Relaxed point defects in Fe3Ir (Fm-3m)

Each is one defect in a periodic cell, named by the atoms that it adds and removes. Nearby atoms may have rearranged, and its site needn't be the most stable one. Unless it was free, the lattice is the bulk crystal's, which may come from another functional.

One Fe vacancy (Fe47Ir16, net moment 151.4 μB), relaxed in r2SCAN:
63
Lattice="-5.8818 5.8818 -5.8818 5.8818 5.8818 -5.8818 5.8818 -5.8818 -5.8818" pbc="T T T"
Fe 4.404 4.404 -13.232
Fe 2.925 2.925 -11.764
Ir 5.882 2.941 -11.764
Ir 2.941 5.882 -11.764
Fe 1.431 1.431 -10.333
Fe 4.414 1.477 -10.286
Fe 7.35 1.477 -10.286
Fe 1.477 4.414 -10.286
Fe 4.404 4.404 -10.296
Fe 1.477 7.35 -10.286
Ir 0 0 -8.794
Fe 2.925 0 -8.838
Ir 5.882 0 -8.823
Fe 8.838 0 -8.838
Fe 0 2.925 -8.838
Ir 2.941 2.941 -8.823
Fe 5.882 2.956 -8.807
Ir 0 5.882 -8.823
Fe 2.956 5.882 -8.807
Fe 0 8.838 -8.838
Fe 4.404 -1.468 -7.359
Fe 7.359 -1.468 -7.359
Fe 4.404 1.468 -7.359
Fe 7.359 1.468 -7.359
Fe -1.468 4.404 -7.359
Fe 1.468 4.404 -7.359
Fe -1.468 7.359 -7.359
Fe 1.468 7.359 -7.359
Fe 1.477 -1.477 -7.35
Fe -1.477 1.477 -7.35
Fe 1.477 1.477 -7.35
Fe 4.451 4.451 -7.313
Fe 2.956 -2.956 -5.882
Ir 5.882 -2.912 -5.882
Fe 0 0 -5.882
Ir 2.941 0 -5.882
Fe 5.882 0 -5.882
Ir 0 2.941 -5.882
Ir 5.882 2.912 -5.882
Fe -2.956 2.956 -5.882
Fe 2.956 2.956 -5.882
Ir -2.912 5.882 -5.882
Fe 0 5.882 -5.882
Ir 2.912 5.882 -5.882
Fe 4.451 -4.451 -4.451
Fe -4.451 4.451 -4.451
Fe 4.451 4.451 -4.451
Fe 1.477 -1.477 -4.414
Fe 4.404 -1.468 -4.404
Fe -1.477 1.477 -4.414
Fe 1.477 1.477 -4.414
Fe 4.404 1.468 -4.404
Fe -1.468 4.404 -4.404
Fe 1.468 4.404 -4.404
Ir 0 0 -2.97
Ir 2.941 -2.941 -2.941
Fe 2.925 0 -2.925
Ir -2.941 2.941 -2.941
Fe 0 2.925 -2.925
Ir 2.941 2.941 -2.941
Fe 1.431 -1.431 -1.431
Fe -1.431 1.431 -1.431
Fe 1.431 1.431 -1.431

One Ir vacancy (Fe48Ir15, net moment 152.1 μB), relaxed in r2SCAN:
63
Lattice="-5.8818 5.8818 -5.8818 5.8818 5.8818 -5.8818 5.8818 -5.8818 -5.8818" pbc="T T T"
Fe 4.419 4.419 -16.175
Fe 7.344 1.47 -13.226
Fe 4.419 4.419 -13.234
Fe 7.344 4.412 -13.226
Fe 1.47 7.344 -13.226
Fe 4.412 7.344 -13.226
Fe 2.941 2.941 -11.797
Ir 2.941 0.02 -11.744
Ir 0.02 2.941 -11.744
Ir 5.862 2.941 -11.744
Ir 2.941 5.862 -11.744
Fe 7.344 -1.463 -10.293
Fe 7.352 1.463 -10.301
Fe 10.293 1.463 -10.301
Fe -1.463 7.344 -10.293
Fe 1.463 7.352 -10.301
Fe 1.463 10.293 -10.301
Fe 1.545 1.545 -10.218
Fe 4.337 1.545 -10.218
Fe 1.545 4.337 -10.218
Fe 4.337 4.337 -10.218
Ir 0.02 0.02 -8.823
Fe 2.941 -0.033 -8.823
Ir 5.862 0.02 -8.823
Fe 8.823 0 -8.823
Fe -0.033 2.941 -8.823
Fe 5.915 2.941 -8.823
Ir 0.02 5.862 -8.823
Fe 2.941 5.915 -8.823
Ir 5.862 5.862 -8.823
Fe 0 8.823 -8.823
Fe 7.344 -1.463 -7.352
Fe 1.545 1.545 -7.427
Fe 4.337 1.545 -7.427
Fe 1.545 4.337 -7.427
Fe 4.337 4.337 -7.427
Fe -1.463 7.344 -7.352
Fe 4.419 -4.412 -7.344
Fe 4.419 -1.47 -7.344
Fe -4.412 4.419 -7.344
Fe -1.47 4.419 -7.344
Fe 2.941 -2.941 -5.882
Fe 0 0 -5.882
Ir 2.941 0.02 -5.902
Fe 5.882 0 -5.882
Fe -2.941 2.941 -5.882
Ir 0.02 2.941 -5.902
Ir 5.862 2.941 -5.902
Fe 0 5.882 -5.882
Ir 2.941 5.862 -5.902
Fe 2.941 2.941 -5.848
Fe 1.47 -1.463 -4.419
Fe 4.412 -1.463 -4.419
Fe -1.463 1.47 -4.419
Fe 1.463 1.463 -4.412
Fe -1.463 4.412 -4.419
Ir 2.941 -2.941 -2.941
Fe 2.941 0 -2.941
Ir -2.941 2.941 -2.941
Fe 0 2.941 -2.941
Ir 2.941 2.941 -2.941
Fe 1.463 1.463 -1.47
Fe 0 0 0
